Relaxed structures: I4/mmm Ca4As2O(001) on R-3m MgCN2(01-12)

5 cells of Ca4As2O(001) on 6 of MgCN2(01-12), with [120] along [2-1-10]; the film is strained by +0.0% and −4.0% in the plane and +1.1% along its normal. The learned potential PET-MAD placed the film on the substrate, for up to three pairs of terminations. DFT then relaxed up to 6 Å on each side of the interface, with the rest of the substrate held and the rest of the film rigid, and the same atoms of each slab alone.

The interface (30 As, 42 C, 60 Ca, 42 Mg, 84 N and 15 O atoms), relaxed in r2SCAN+rVV10:
273
Lattice="9.7286 0 0 0 10.1284 0 0 0 53.76" pbc="T T F"
N 1.62 2.479 7.061
N 4.863 2.479 7.061
N 8.106 2.479 7.061
N 1.62 7.543 7.061
N 4.863 7.543 7.061
N 8.106 7.543 7.061
C 1.621 1.314 7.387
C 4.864 1.314 7.387
C 8.107 1.314 7.387
C 1.621 6.379 7.387
C 4.864 6.379 7.387
C 8.107 6.379 7.387
Mg 3.241 3.781 7.5
Mg 6.484 3.781 7.5
Mg 9.727 3.781 7.5
Mg 3.241 8.845 7.5
Mg 6.484 8.845 7.5
Mg 9.727 8.845 7.5
N 1.621 0.133 7.754
N 4.864 0.133 7.754
N 8.107 0.133 7.754
N 1.621 5.197 7.754
N 4.864 5.197 7.754
N 8.107 5.197 7.754
N 3.242 3.556 9.633
N 6.485 3.556 9.633
N 9.727 3.556 9.633
N 3.242 8.62 9.633
N 6.485 8.62 9.633
N 9.727 8.62 9.633
C 3.242 2.411 10.046
C 6.485 2.411 10.046
C 9.727 2.411 10.046
Mg 1.62 4.945 9.995
Mg 4.863 4.945 9.995
Mg 8.106 4.945 9.995
C 3.242 7.475 10.046
C 6.485 7.475 10.046
C 9.727 7.475 10.046
Mg 1.62 10.01 9.995
Mg 4.863 10.01 9.995
Mg 8.106 10.01 9.995
N -0.001 1.263 10.459
N 3.242 1.263 10.459
N 6.485 1.263 10.459
N -0.001 6.327 10.459
N 3.242 6.327 10.459
N 6.485 6.327 10.459
N 1.621 4.582 12.178
N 4.864 4.582 12.178
N 8.107 4.582 12.178
N 1.621 9.646 12.178
N 4.864 9.646 12.178
N 8.107 9.646 12.178
Mg 0 0.911 12.631
Mg 3.243 0.911 12.631
Mg 6.486 0.911 12.631
C 1.621 3.443 12.631
C 4.864 3.443 12.631
C 8.107 3.443 12.631
Mg 0 5.975 12.631
Mg 3.243 5.975 12.631
Mg 6.486 5.975 12.631
C 1.621 8.507 12.631
C 4.864 8.507 12.631
C 8.107 8.507 12.631
N 1.621 2.304 13.084
N 4.864 2.304 13.084
N 8.107 2.304 13.084
N 1.621 7.369 13.084
N 4.864 7.369 13.084
N 8.107 7.369 13.084
N 0 0.556 14.787
N 3.243 0.556 14.787
N 6.486 0.556 14.787
N 0 5.62 14.787
N 3.243 5.62 14.787
N 6.486 5.62 14.787
Mg 1.621 1.949 15.24
Mg 4.864 1.949 15.24
Mg 8.107 1.949 15.24
C 0 4.481 15.24
C 3.243 4.481 15.24
C 6.486 4.481 15.24
Mg 1.621 7.014 15.24
Mg 4.864 7.014 15.24
Mg 8.107 7.014 15.24
C 0 9.546 15.24
C 3.243 9.546 15.24
C 6.486 9.546 15.24
N 0 3.343 15.693
N 3.243 3.343 15.693
N 6.486 3.343 15.693
N 0 8.407 15.693
N 3.243 8.407 15.693
N 6.486 8.407 15.693
N 1.621 1.594 17.397
N 4.864 1.594 17.397
N 8.107 1.594 17.397
N 1.621 6.658 17.397
N 4.864 6.658 17.397
N 8.107 6.658 17.397
C 1.621 0.456 17.85
C 4.864 0.456 17.85
C 8.107 0.456 17.85
Mg 0 2.988 17.85
Mg 3.243 2.988 17.85
Mg 6.486 2.988 17.85
C 1.621 5.52 17.85
C 4.864 5.52 17.85
C 8.107 5.52 17.85
Mg 0 8.052 17.85
Mg 3.243 8.052 17.85
Mg 6.486 8.052 17.85
N 1.621 4.381 18.303
N 4.864 4.381 18.303
N 8.107 4.381 18.303
N 1.621 9.445 18.303
N 4.864 9.445 18.303
N 8.107 9.445 18.303
N 0.031 2.646 20.044
N 3.263 2.714 20.032
N 6.45 2.686 20.024
N 9.727 7.729 20.042
N 3.251 7.718 20.051
N 6.484 7.706 20.056
C 3.236 1.547 20.393
C 6.486 1.522 20.394
Mg 4.847 4.089 20.393
C 9.721 6.574 20.44
C 0.016 1.511 20.509
Mg 8.108 4.004 20.473
Mg 1.665 4.089 20.491
C 3.278 6.57 20.493
C 6.469 6.562 20.477
Mg 1.623 9.106 20.495
Mg 4.842 9.123 20.454
Mg 8.139 9.12 20.502
N 3.208 0.388 20.758
N 6.524 0.361 20.764
N 9.714 5.417 20.829
N 3.299 5.432 20.927
N 6.462 5.411 20.905
N 0.003 0.382 20.975
N 8.1 3.684 22.658
N 1.684 3.886 22.734
N 1.718 8.899 22.687
N 8.07 8.855 22.743
N 4.838 9.051 22.737
Mg 6.44 0.247 22.878
Mg 3.266 0.316 22.899
N 4.873 1.696 22.885
Mg 9.699 5.118 22.924
Mg 6.505 5.342 23.015
C 8.08 2.558 23.148
C 1.665 2.711 23.085
C 1.556 7.746 23.097
C 8.123 7.68 23.093
C 4.833 7.855 23.053
Mg 0.077 0.094 23.25
C 4.945 2.842 23.255
N 8.19 6.508 23.439
N 4.82 6.698 23.388
N 1.665 1.56 23.487
N 1.395 6.61 23.505
N 8.052 1.416 23.598
N 5.005 4.03 23.602
Mg 3.186 5.331 23.618
Ca 9.547 6.664 25.744
Ca 1.823 2.383 25.941
Ca 7.71 0.615 26.002
Ca 5.657 4.366 26.026
Ca 3.947 8.431 25.95
As 0.823 9.559 26.267
As 4.762 1.395 26.411
As 8.678 3.582 26.387
As 2.833 5.455 26.377
As 6.724 7.566 26.469
O 3.788 8.528 28.408
Ca 2.819 0.423 28.485
O 7.693 0.472 28.503
O 1.846 2.457 28.455
Ca 0.865 4.514 28.487
O 5.733 4.483 28.507
Ca 7.693 5.537 28.496
Ca 1.837 7.524 28.48
Ca 8.653 8.554 28.534
Ca 5.746 9.561 28.541
Ca 9.631 1.482 28.581
Ca 6.72 2.485 28.581
Ca 3.783 3.46 28.576
Ca 4.784 6.516 28.559
O 9.637 6.54 28.657
As 4.767 1.46 30.671
As 8.659 3.486 30.671
As 2.821 5.511 30.671
As 6.713 7.537 30.671
As 0.876 9.563 30.671
Ca 7.686 0.447 31.204
Ca 1.848 2.472 31.204
Ca 5.74 4.498 31.204
Ca 9.631 6.524 31.204
Ca 3.794 8.549 31.204
Ca 4.767 1.46 33.631
Ca 8.658 3.486 33.631
Ca 2.821 5.512 33.631
Ca 6.712 7.537 33.631
Ca 0.875 9.563 33.631
As 7.685 0.447 34.165
As 1.848 2.473 34.165
As 5.739 4.499 34.165
As 9.63 6.524 34.165
As 3.793 8.55 34.165
Ca 2.821 0.448 36.301
O 4.766 1.461 36.299
Ca 9.63 1.46 36.302
Ca 6.712 2.473 36.301
Ca 3.793 3.486 36.302
O 8.658 3.487 36.299
Ca 0.875 4.499 36.301
O 2.821 5.512 36.299
Ca 7.684 5.512 36.302
Ca 4.767 6.525 36.301
Ca 1.847 7.537 36.302
O 6.712 7.538 36.299
Ca 8.658 8.55 36.301
O 0.875 9.564 36.299
Ca 5.739 9.563 36.302
As 7.686 0.447 38.438
As 1.849 2.473 38.438
As 5.74 4.499 38.438
As 9.631 6.524 38.438
As 3.794 8.55 38.438
Ca 4.767 1.46 38.97
Ca 8.658 3.485 38.97
Ca 2.821 5.511 38.97
Ca 6.713 7.537 38.97
Ca 0.876 9.562 38.97
Ca 7.685 0.448 41.397
Ca 1.848 2.473 41.397
Ca 5.74 4.499 41.397
Ca 9.631 6.525 41.397
Ca 3.794 8.55 41.397
As 4.766 1.46 41.932
As 8.658 3.486 41.932
As 2.82 5.511 41.932
As 6.712 7.537 41.932
As 0.875 9.563 41.932
Ca 2.818 0.446 44.068
O 7.684 0.446 44.117
Ca 9.628 1.458 44.06
O 1.847 2.472 44.117
Ca 6.71 2.472 44.068
Ca 3.791 3.484 44.06
Ca 0.872 4.498 44.068
O 5.738 4.497 44.117
Ca 7.683 5.509 44.06
Ca 4.764 6.523 44.068
O 9.63 6.523 44.117
Ca 1.845 7.535 44.06
O 3.793 8.549 44.117
Ca 8.655 8.549 44.068
Ca 5.737 9.561 44.06
As 4.765 1.456 46.203
As 8.657 3.482 46.203
As 2.82 5.507 46.203
As 6.711 7.533 46.203
As 0.874 9.559 46.203
Ca 7.684 0.451 46.622
Ca 1.847 2.477 46.622
Ca 5.738 4.502 46.622
Ca 9.63 6.528 46.622
Ca 3.793 8.553 46.622

The strained slab of I4/mmm Ca4As2O(001) alone (30 As, 60 Ca and 15 O atoms), relaxed in r2SCAN+rVV10:
105
Lattice="9.7286 0 0 0 10.1284 0 0 0 34.56" pbc="T T F"
Ca 7.791 0.629 6.957
Ca 1.953 2.66 6.955
Ca 5.844 4.682 6.956
Ca 0.007 6.707 6.956
Ca 3.898 8.732 6.957
As 4.872 1.639 7.376
As 8.762 3.663 7.375
As 2.927 5.688 7.374
As 6.817 7.715 7.374
As 0.982 9.739 7.374
Ca 2.924 0.626 9.508
O 7.791 0.627 9.455
Ca 0.009 1.639 9.52
O 1.954 2.653 9.459
Ca 6.816 2.653 9.509
Ca 3.9 3.665 9.521
Ca 0.979 4.678 9.509
O 5.845 4.679 9.455
Ca 7.791 5.691 9.52
O 0.008 6.705 9.456
Ca 4.871 6.705 9.507
Ca 1.954 7.716 9.52
O 3.9 8.729 9.452
Ca 8.761 8.729 9.508
Ca 5.845 9.743 9.521
As 4.873 1.641 11.654
As 8.764 3.667 11.654
As 2.927 5.693 11.654
As 6.819 7.719 11.654
As 0.981 9.744 11.654
Ca 7.791 0.628 12.187
Ca 1.954 2.654 12.187
Ca 5.846 4.679 12.187
Ca 0.008 6.705 12.187
Ca 3.9 8.731 12.187
Ca 4.872 1.642 14.613
Ca 8.764 3.667 14.613
Ca 2.927 5.693 14.613
Ca 6.818 7.719 14.613
Ca 0.981 9.745 14.613
As 7.79 0.629 15.148
As 1.953 2.654 15.148
As 5.845 4.68 15.148
As 0.007 6.706 15.148
As 3.899 8.731 15.148
Ca 2.927 0.629 17.284
Ca 0.007 1.642 17.285
O 4.872 1.643 17.282
Ca 6.818 2.655 17.284
Ca 3.898 3.668 17.285
O 8.763 3.668 17.282
Ca 0.981 4.68 17.284
O 2.926 5.694 17.282
Ca 7.79 5.693 17.285
Ca 4.872 6.706 17.284
Ca 1.953 7.719 17.285
O 6.818 7.72 17.282
Ca 8.764 8.732 17.284
O 0.981 9.745 17.282
Ca 5.844 9.745 17.285
As 7.791 0.629 19.421
As 1.954 2.654 19.421
As 5.846 4.68 19.421
As 0.009 6.706 19.421
As 3.9 8.731 19.421
Ca 4.873 1.641 19.953
Ca 8.764 3.667 19.953
Ca 2.927 5.692 19.953
Ca 6.818 7.718 19.953
Ca 0.981 9.743 19.953
Ca 7.791 0.629 22.38
Ca 1.954 2.655 22.38
Ca 5.845 4.68 22.38
Ca 0.008 6.706 22.38
Ca 3.9 8.732 22.38
As 4.872 1.641 22.915
As 8.763 3.667 22.915
As 2.926 5.693 22.915
As 6.817 7.719 22.915
As 0.98 9.744 22.915
Ca 0.005 1.639 25.043
Ca 3.897 3.665 25.043
Ca 7.788 5.691 25.043
Ca 1.951 7.716 25.043
Ca 5.843 9.742 25.043
Ca 2.924 0.628 25.051
O 7.79 0.628 25.099
O 1.953 2.653 25.099
Ca 6.815 2.653 25.051
Ca 0.978 4.679 25.051
O 5.844 4.679 25.099
O 0.007 6.705 25.099
Ca 4.869 6.705 25.051
O 3.898 8.73 25.099
Ca 8.761 8.73 25.051
As 4.871 1.637 27.186
As 8.762 3.663 27.186
As 2.925 5.689 27.186
As 6.817 7.714 27.186
As 0.98 9.74 27.186
Ca 7.79 0.632 27.605
Ca 1.952 2.658 27.605
Ca 5.844 4.684 27.605
Ca 0.007 6.709 27.605
Ca 3.898 8.735 27.605
